Relaxed structures from a DFT study of Sn on Al's site at the 1/2⟨110⟩ 60° dislocation in Al (Fm-3m)

They can include metastable forms and reference structures, such as a clean host or a free molecule. Learned potentials proposed many of the starting structures, and made any amorphous part.

The defect in the dipole's cell (Al629Sn), relaxed in PBEsol with the first 423 atoms held:
630
Lattice="43.3893 0 -0.7098 1.2841 27.7781 0.7352 0 0 8.5178" pbc="T T T"
Al 25.912 0.876 -0.267
Al 20.826 1.059 -0.305
Al 42.283 10.453 -0.291
Al 39.009 12.646 -0.262
Al 30.989 0.85 -0.162
Al 27.617 3.15 -0.191
Al 22.583 3.271 -0.233
Al 24.313 5.518 -0.17
Al 40.767 8.048 -0.192
Al 37.442 10.248 -0.186
Al 36.067 0.99 -0.058
Al 32.639 3.179 -0.118
Al 37.671 3.33 -0.068
Al 29.294 5.449 -0.14
Al 34.268 5.519 -0.109
Al 39.254 5.678 -0.104
Al 35.867 7.873 -0.133
Al 41.154 1.187 -0.003
Al 42.734 3.523 -0.03
Al 2.209 8.272 0.344
Al 3.698 10.674 0.251
Al 0.896 5.864 0.652
Al 35.736 26.431 0.666
Al 2.873 1.386 0.794
Al 4.491 3.717 0.83
Al 39.265 24.295 0.781
Al 44.328 24.488 0.819
Al 40.845 26.63 0.753
Al 41.233 19.77 0.943
Al 42.745 22.14 0.854
Al 8.019 1.49 0.991
Al 42.991 15.171 1.014
Al 39.718 17.365 1.043
Al 23.372 0.953 1.127
Al 18.273 1.177 1.109
Al 13.153 1.408 1.09
Al 9.747 3.768 1.118
Al 6.125 5.994 1.135
Al 41.42 12.756 1.096
Al 28.449 0.841 1.194
Al 25.104 3.194 1.203
Al 20.053 3.373 1.179
Al 14.944 3.61 1.175
Al 21.814 5.596 1.242
Al 43.195 8.152 1.166
Al 39.868 10.345 1.187
Al 33.527 0.907 1.316
Al 30.129 3.143 1.265
Al 35.153 3.246 1.332
Al 26.805 5.466 1.262
Al 31.78 5.468 1.298
Al 36.758 5.592 1.316
Al 16.768 5.804 1.251
Al 41.759 5.77 1.322
Al 11.492 6.012 1.274
Al 18.676 8.045 1.302
Al 38.322 7.954 1.264
Al 13.914 8.303 1.338
Al 38.609 1.086 1.392
Al 40.196 3.424 1.367
Al 9.278 8.399 1.398
Al 15.6 10.571 1.396
Al 10.841 10.766 1.463
Al 12.485 13.056 1.479
Al 14.131 15.335 1.505
Al 9.285 15.421 1.545
Al 15.8 17.611 1.541
Al 2.543 26.828 1.519
Al 4.59 8.361 1.597
Al 6.091 10.733 1.584
Al 7.673 13.087 1.55
Al 4.438 15.35 1.617
Al 1.169 17.57 1.647
Al 6.042 17.709 1.586
Al 10.927 17.733 1.557
Al 2.744 19.945 1.594
Al 12.593 20.028 1.586
Al 7.667 20.05 1.58
Al 4.342 22.299 1.57
Al 14.298 22.302 1.631
Al 9.317 22.37 1.6
Al 5.97 24.639 1.578
Al 7.621 26.969 1.622
Al 2.851 12.971 1.67
Al 16.026 24.549 1.694
Al 10.992 24.67 1.651
Al 12.698 26.944 1.728
Al 1.298 10.569 1.763
Al 17.784 26.762 1.766
Al 1.9 3.621 2.147
Al 38.295 26.529 2.14
Al 0.314 1.288 2.159
Al 3.465 5.945 2.217
Al 36.709 24.197 2.152
Al 41.802 24.394 2.223
Al 43.389 26.731 2.198
Al 5.437 1.463 2.298
Al 43.678 19.864 2.326
Al 40.24 22.048 2.268
Al 7.12 3.751 2.441
Al 43.83 12.869 2.449
Al 42.132 17.473 2.403
Al 20.826 1.059 2.534
Al 15.714 1.298 2.523
Al 10.59 1.477 2.476
Al 42.283 10.453 2.548
Al 40.58 15.061 2.495
Al 25.912 0.876 2.572
Al 27.617 3.15 2.649
Al 22.583 3.271 2.606
Al 17.508 3.488 2.596
Al 12.357 3.721 2.583
Al 40.767 8.048 2.648
Al 39.009 12.646 2.577
Al 30.989 0.85 2.677
Al 32.639 3.179 2.722
Al 29.294 5.449 2.7
Al 24.312 5.518 2.669
Al 34.268 5.519 2.73
Al 19.304 5.694 2.663
Al 39.254 5.678 2.736
Al 14.176 5.92 2.684
Al 8.78 6.023 2.666
Al 35.867 7.873 2.706
Al 16.274 8.166 2.736
Al 37.442 10.248 2.653
Al 36.067 0.99 2.781
Al 41.154 1.187 2.837
Al 37.671 3.33 2.771
Al 42.734 3.523 2.809
Al 11.592 8.408 2.785
Al 17.988 10.436 2.791
Al 13.221 10.698 2.846
Al 6.946 8.365 2.88
Al 8.466 10.761 2.934
Al 14.886 12.964 2.875
Al 10.078 13.096 2.929
Al 16.541 15.235 2.907
Al 11.711 15.399 2.942
Al 5.264 13.044 3.023
Al 6.861 15.402 2.995
Al 3.602 17.651 3.031
Al 8.484 17.739 2.988
Al 13.367 17.689 2.969
Al 5.204 20.01 3.003
Al 15.051 19.967 3.008
Al 10.131 20.057 3.002
Al 1.852 22.226 2.984
Al 6.83 22.35 3.002
Al 11.806 22.353 3.037
Al 3.457 24.572 2.968
Al 8.481 24.676 3.034
Al 5.082 26.911 2.983
Al 3.698 10.674 3.091
Al 2.017 15.271 3.087
Al 16.796 22.224 3.058
Al 18.557 24.448 3.121
Al 13.506 24.626 3.097
Al 10.161 26.978 3.105
Al 2.209 8.272 3.184
Al 20.337 26.644 3.191
Al 15.237 26.868 3.173
Al 0.896 5.864 3.491
Al 35.736 26.431 3.505
Al 2.873 1.386 3.633
Al 39.265 24.295 3.62
Al 40.845 26.63 3.592
Al 4.491 3.717 3.669
Al 42.745 22.14 3.694
Al 44.328 24.488 3.658
Al 8.019 1.49 3.83
Al 41.233 19.77 3.782
Al 18.273 1.177 3.948
Al 13.153 1.408 3.929
Al 41.42 12.756 3.935
Al 42.991 15.171 3.853
Al 39.718 17.365 3.882
Al 28.449 0.841 4.033
Al 23.372 0.953 3.966
Al 25.104 3.194 4.042
Al 20.053 3.373 4.018
Al 14.944 3.61 4.014
Al 9.747 3.768 3.958
Al 6.125 5.994 3.974
Al 43.195 8.152 4.005
Al 39.868 10.345 4.027
Al 30.129 3.143 4.105
Al 26.805 5.466 4.102
Al 31.78 5.468 4.137
Al 21.814 5.596 4.082
Al 16.768 5.804 4.09
Al 11.492 6.012 4.114
Al 18.676 8.045 4.142
Al 38.322 7.954 4.104
Al 33.527 0.907 4.155
Al 38.609 1.086 4.231
Al 35.153 3.246 4.171
Al 40.196 3.424 4.206
Al 36.758 5.592 4.155
Al 41.759 5.77 4.161
Al 13.914 8.303 4.177
Al 9.278 8.399 4.238
Al 15.6 10.571 4.235
Al 10.841 10.766 4.302
Al 12.485 13.056 4.318
Al 14.131 15.335 4.344
Al 4.59 8.361 4.436
Al 6.091 10.733 4.423
Al 7.673 13.087 4.389
Al 9.285 15.421 4.384
Al 15.8 17.611 4.38
Al 6.042 17.709 4.425
Al 10.927 17.733 4.397
Al 2.744 19.945 4.433
Al 12.593 20.028 4.425
Al 7.667 20.05 4.419
Al 4.342 22.299 4.409
Al 9.317 22.37 4.44
Al 5.97 24.639 4.417
Al 2.543 26.828 4.358
Al 2.851 12.971 4.509
Al 4.438 15.35 4.456
Al 1.169 17.57 4.487
Al 14.298 22.302 4.47
Al 16.026 24.549 4.533
Al 10.992 24.67 4.49
Al 7.621 26.969 4.461
Al 1.298 10.569 4.602
Al 17.784 26.762 4.605
Al 12.698 26.944 4.567
Al 0.314 1.288 4.998
Al 1.9 3.621 4.986
Al 36.709 24.197 4.991
Al 38.295 26.529 4.98
Al 43.389 26.731 5.037
Al 5.437 1.463 5.137
Al 3.465 5.945 5.056
Al 40.24 22.048 5.107
Al 41.802 24.394 5.062
Al 42.132 17.473 5.243
Al 43.678 19.864 5.165
Al 10.59 1.477 5.316
Al 7.12 3.751 5.281
Al 43.83 12.869 5.289
Al 40.58 15.061 5.334
Al 25.912 0.876 5.411
Al 20.826 1.059 5.374
Al 15.714 1.298 5.362
Al 22.583 3.271 5.445
Al 17.508 3.488 5.436
Al 12.357 3.721 5.422
Al 42.283 10.453 5.387
Al 39.009 12.646 5.417
Al 30.989 0.85 5.516
Al 27.617 3.15 5.488
Al 29.294 5.449 5.539
Al 24.312 5.518 5.508
Al 19.304 5.694 5.502
Al 14.176 5.92 5.523
Al 8.78 6.023 5.506
Al 35.867 7.873 5.545
Al 40.767 8.048 5.487
Al 37.442 10.248 5.493
Al 36.067 0.99 5.62
Al 32.639 3.179 5.561
Al 37.671 3.33 5.61
Al 42.734 3.523 5.648
Al 34.268 5.519 5.57
Al 39.254 5.678 5.575
Al 16.274 8.166 5.576
Al 11.592 8.408 5.624
Al 17.988 10.436 5.63
Al 41.154 1.187 5.676
Al 6.946 8.365 5.72
Al 13.221 10.698 5.685
Al 14.886 12.964 5.714
Al 16.541 15.235 5.746
Al 8.466 10.761 5.773
Al 10.078 13.096 5.768
Al 6.861 15.402 5.835
Al 11.711 15.399 5.781
Al 8.484 17.739 5.827
Al 13.367 17.689 5.809
Al 5.204 20.01 5.842
Al 15.051 19.967 5.847
Al 10.131 20.057 5.841
Al 1.852 22.226 5.823
Al 6.83 22.35 5.841
Al 3.457 24.572 5.807
Al 5.082 26.911 5.823
Al 3.698 10.674 5.93
Al 5.264 13.044 5.863
Al 2.017 15.271 5.926
Al 3.602 17.651 5.871
Al 16.796 22.224 5.897
Al 11.806 22.353 5.877
Al 13.506 24.626 5.936
Al 8.481 24.676 5.873
Al 10.161 26.978 5.945
Al 2.209 8.272 6.023
Al 18.557 24.448 5.96
Al 20.337 26.644 6.031
Al 15.237 26.868 6.012
Al 0.896 5.864 6.33
Al 35.736 26.431 6.344
Al 40.845 26.63 6.432
Al 2.873 1.386 6.472
Al 4.491 3.717 6.508
Al 42.745 22.14 6.533
Al 39.265 24.295 6.459
Al 44.328 24.488 6.497
Al 41.233 19.77 6.622
Al 8.019 1.49 6.669
Al 42.991 15.171 6.692
Al 39.718 17.365 6.722
Al 23.372 0.953 6.806
Al 18.273 1.177 6.787
Al 13.153 1.408 6.769
Al 9.747 3.768 6.797
Al 6.125 5.994 6.814
Al 43.195 8.152 6.845
Al 41.42 12.756 6.775
Al 28.449 0.841 6.873
Al 30.129 3.143 6.944
Al 25.104 3.194 6.882
Al 20.053 3.373 6.858
Al 14.944 3.61 6.853
Al 26.805 5.466 6.941
Al 21.814 5.596 6.921
Al 16.768 5.804 6.929
Al 38.322 7.954 6.943
Al 39.868 10.345 6.866
Al 33.527 0.907 6.995
Al 35.153 3.246 7.01
Al 40.196 3.424 7.046
Al 31.78 5.468 6.976
Al 36.758 5.592 6.995
Al 41.759 5.77 7
Al 11.493 6.012 6.953
Al 18.676 8.045 6.981
Al 13.914 8.303 7.016
Al 38.609 1.086 7.071
Al 9.278 8.399 7.077
Al 15.6 10.571 7.074
Al 10.841 10.766 7.142
Al 7.673 13.087 7.228
Al 12.485 13.056 7.157
Al 14.131 15.335 7.183
Al 9.285 15.421 7.223
Al 15.8 17.611 7.219
Al 10.927 17.733 7.236
Al 4.342 22.299 7.248
Al 2.543 26.828 7.197
Al 4.59 8.361 7.275
Al 6.091 10.733 7.262
Al 2.851 12.971 7.348
Al 4.438 15.35 7.295
Al 1.169 17.57 7.326
Al 6.042 17.709 7.265
Al 2.744 19.945 7.273
Al 12.593 20.028 7.264
Al 7.667 20.05 7.258
Al 14.298 22.302 7.31
Al 9.317 22.37 7.279
Al 5.97 24.639 7.256
Al 10.992 24.67 7.33
Al 7.621 26.969 7.301
Al 1.298 10.569 7.442
Al 16.026 24.549 7.372
Al 17.784 26.762 7.445
Al 12.698 26.944 7.406
Al 0.314 1.288 7.838
Al 1.9 3.621 7.826
Al 36.709 24.197 7.831
Al 38.295 26.529 7.819
Al 3.465 5.945 7.895
Al 40.24 22.048 7.947
Al 41.802 24.394 7.901
Al 43.389 26.731 7.876
Al 5.437 1.463 7.977
Al 43.678 19.864 8.005
Al 7.12 3.751 8.12
Al 43.83 12.869 8.128
Al 42.132 17.473 8.082
Al 15.714 1.298 8.202
Al 10.59 1.477 8.155
Al 40.58 15.061 8.174
Al 17.508 3.488 8.275
Al 12.357 3.721 8.262
Al 19.304 5.694 8.341
Al 8.78 6.023 8.345
Al 14.176 5.92 8.362
Al 16.274 8.166 8.415
Al 11.592 8.408 8.464
Al 17.988 10.436 8.47
Al 13.221 10.698 8.524
Al 6.946 8.365 8.559
Al 8.466 10.761 8.613
Al 14.886 12.964 8.553
Al 10.078 13.096 8.607
Al 16.541 15.235 8.586
Al 11.711 15.399 8.621
Al 13.367 17.689 8.648
Al 3.457 24.572 8.647
Al 5.264 13.044 8.702
Al 6.861 15.402 8.674
Al 3.602 17.651 8.71
Al 8.484 17.739 8.667
Al 5.204 20.01 8.681
Al 15.051 19.967 8.687
Al 10.131 20.057 8.68
Al 1.852 22.226 8.663
Al 16.796 22.224 8.737
Al 6.83 22.35 8.681
Al 11.806 22.353 8.716
Al 8.481 24.676 8.713
Al 5.082 26.911 8.662
Al 2.017 15.271 8.766
Al 18.557 24.448 8.8
Al 13.506 24.626 8.776
Al 10.161 26.978 8.784
Al 20.337 26.644 8.87
Al 15.237 26.868 8.852
Al 34.175 12.467 -0.158
Al 26.017 7.786 -0.126
Al 30.946 7.764 -0.12
Al 21.107 7.936 -0.126
Al 27.684 10.071 -0.1
Al 32.572 10.107 -0.128
Al 22.805 10.197 -0.082
Al 29.33 12.371 -0.09
Al 30.931 14.738 -0.093
Al 24.464 12.455 -0.047
Al 26.088 14.684 -0.024
Al 24.679 19.494 0.129
Al 29.333 19.545 0.089
Al 27.171 21.864 0.199
Al 32.5 21.83 0.336
Al 23.671 24.206 0.291
Al 28.889 24.082 0.355
Al 25.454 26.419 0.372
Al 30.603 26.339 0.477
Al 34.125 24.104 0.63
Al 37.715 21.955 0.808
Al 38.173 14.948 1.141
Al 36.405 19.547 1.118
Al 36.595 12.546 1.212
Al 34.926 17.144 1.206
Al 23.557 7.849 1.292
Al 28.481 7.757 1.298
Al 33.408 7.806 1.297
Al 25.24 10.117 1.33
Al 30.132 10.066 1.309
Al 35.01 10.166 1.267
Al 31.752 12.414 1.299
Al 33.35 14.774 1.271
Al 20.389 10.309 1.353
Al 26.897 12.388 1.357
Al 22.064 12.576 1.393
Al 17.277 12.838 1.433
Al 28.549 14.645 1.396
Al 23.712 14.845 1.426
Al 30.21 17.073 1.396
Al 31.672 19.462 1.432
Al 18.934 15.108 1.468
Al 25.319 17.13 1.509
Al 20.605 17.381 1.511
Al 26.982 19.51 1.565
Al 22.322 19.651 1.566
Al 17.497 19.882 1.587
Al 24.46 21.894 1.618
Al 19.308 22.128 1.639
Al 29.86 21.833 1.664
Al 26.255 24.119 1.722
Al 21.105 24.332 1.705
Al 28.024 26.351 1.828
Al 22.894 26.522 1.778
Al 31.513 24.082 1.871
Al 33.181 26.362 2.004
Al 35.147 21.875 2.079
Al 38.807 19.666 2.425
Al 37.319 17.248 2.537
Al 35.765 14.845 2.627
Al 26.017 7.786 2.714
Al 30.947 7.763 2.719
Al 21.108 7.938 2.713
Al 27.684 10.072 2.742
Al 32.574 10.104 2.71
Al 34.178 12.465 2.679
Al 30.951 14.724 2.748
Al 32.556 17.085 2.719
Al 34.028 19.462 2.709
Al 22.809 10.205 2.759
Al 29.334 12.366 2.758
Al 24.479 12.481 2.793
Al 19.667 12.702 2.832
Al 26.128 14.767 2.813
Al 21.321 14.971 2.868
Al 27.757 17.074 2.889
Al 22.971 17.242 2.918
Al 18.211 17.506 2.947
Al 29.323 19.43 2.909
Al 24.661 19.516 2.984
Al 19.922 19.777 2.999
Al 27.145 21.859 3.048
Al 21.849 22.017 3.05
Al 23.668 24.21 3.128
Al 32.492 21.826 3.177
Al 28.882 24.076 3.197
Al 25.453 26.421 3.21
Al 30.602 26.337 3.316
Al 34.122 24.103 3.47
Al 37.715 21.954 3.647
Al 38.172 14.948 3.981
Al 34.935 17.144 4.047
Al 36.408 19.546 3.958
Al 28.481 7.755 4.136
Al 33.408 7.807 4.136
Al 23.558 7.85 4.131
Al 30.134 10.061 4.148
Al 35.01 10.166 4.107
Al 31.76 12.405 4.139
Al 36.596 12.545 4.052
Al 33.361 14.767 4.111
Al 25.243 10.126 4.168
Al 20.39 10.31 4.191
Al 26.9 12.415 4.192
Al 22.067 12.579 4.231
Al 28.541 14.71 4.197
Al 30.166 17.054 4.188
Al 17.276 12.838 4.272
Al 23.721 14.851 4.264
Al 18.933 15.108 4.307
Al 25.364 17.128 4.304
Al 31.658 19.456 4.269
Al 20.596 17.381 4.351
Al 26.997 19.453 4.375
Al 22.308 19.654 4.408
Al 17.497 19.882 4.427
Al 29.836 21.804 4.488
Al 24.446 21.908 4.462
Al 19.308 22.129 4.479
Al 21.104 24.332 4.545
Al 26.249 24.126 4.559
Al 22.895 26.522 4.618
Al 31.499 24.072 4.709
Al 28.022 26.355 4.667
Al 33.177 26.358 4.842
Al 35.149 21.873 4.917
Al 38.808 19.666 5.265
Al 37.321 17.248 5.378
Al 34.178 12.465 5.522
Al 35.765 14.846 5.469
Al 32.552 17.083 5.537
Al 34.023 19.46 5.546
Al 26.017 7.787 5.551
Al 30.947 7.763 5.559
Al 21.108 7.937 5.553
Al 27.684 10.074 5.576
Al 32.573 10.105 5.552
Al 22.809 10.204 5.596
Al 29.333 12.369 5.58
Al 24.478 12.48 5.631
Al 30.953 14.718 5.571
Al 27.775 17.056 5.615
Al 19.667 12.702 5.67
Al 26.127 14.764 5.66
Al 21.32 14.97 5.704
Al 22.968 17.241 5.738
Al 18.211 17.506 5.789
Al 29.32 19.427 5.764
Al 24.662 19.512 5.801
Al 19.922 19.777 5.842
Al 27.151 21.873 5.862
Al 21.849 22.017 5.893
Al 32.5 21.828 6.012
Al 28.879 24.084 6.031
Al 23.668 24.208 5.971
Al 25.453 26.42 6.051
Al 30.601 26.338 6.154
Al 34.127 24.103 6.308
Al 37.716 21.954 6.486
Al 38.173 14.948 6.821
Al 36.406 19.547 6.797
Al 35.01 10.166 6.947
Al 36.595 12.546 6.892
Al 34.925 17.144 6.887
Al 23.557 7.848 6.97
Al 28.481 7.757 6.975
Al 33.408 7.807 6.976
Al 25.24 10.119 7.005
Al 30.132 10.068 6.986
Al 20.389 10.309 7.03
Al 26.897 12.392 7.028
Al 31.752 12.414 6.981
Al 28.553 14.648 7.001
Al 33.349 14.774 6.954
Al 30.211 17.053 6.981
Al 22.063 12.574 7.068
Al 17.277 12.838 7.111
Al 23.707 14.842 7.101
Al 18.934 15.108 7.147
Al 25.315 17.119 7.096
Al 31.661 19.463 7.11
Al 20.605 17.381 7.191
Al 26.983 19.53 7.184
Al 22.321 19.649 7.248
Al 17.496 19.882 7.267
Al 29.871 21.848 7.31
Al 24.461 21.894 7.301
Al 19.308 22.129 7.318
Al 26.253 24.12 7.401
Al 21.104 24.332 7.385
Al 28.022 26.353 7.507
Al 22.894 26.522 7.458
Al 31.518 24.086 7.55
Al 33.184 26.363 7.682
Al 35.15 21.873 7.757
Al 38.807 19.666 8.104
Al 37.318 17.249 8.216
Al 35.762 14.846 8.308
Al 32.535 17.09 8.389
Al 34.024 19.459 8.385
Al 19.667 12.702 8.509
Al 21.321 14.971 8.546
Sn 27.767 17.061 8.508
Al 22.984 17.236 8.586
Al 18.212 17.507 8.627
Al 19.926 19.777 8.679
Al 21.85 22.016 8.73
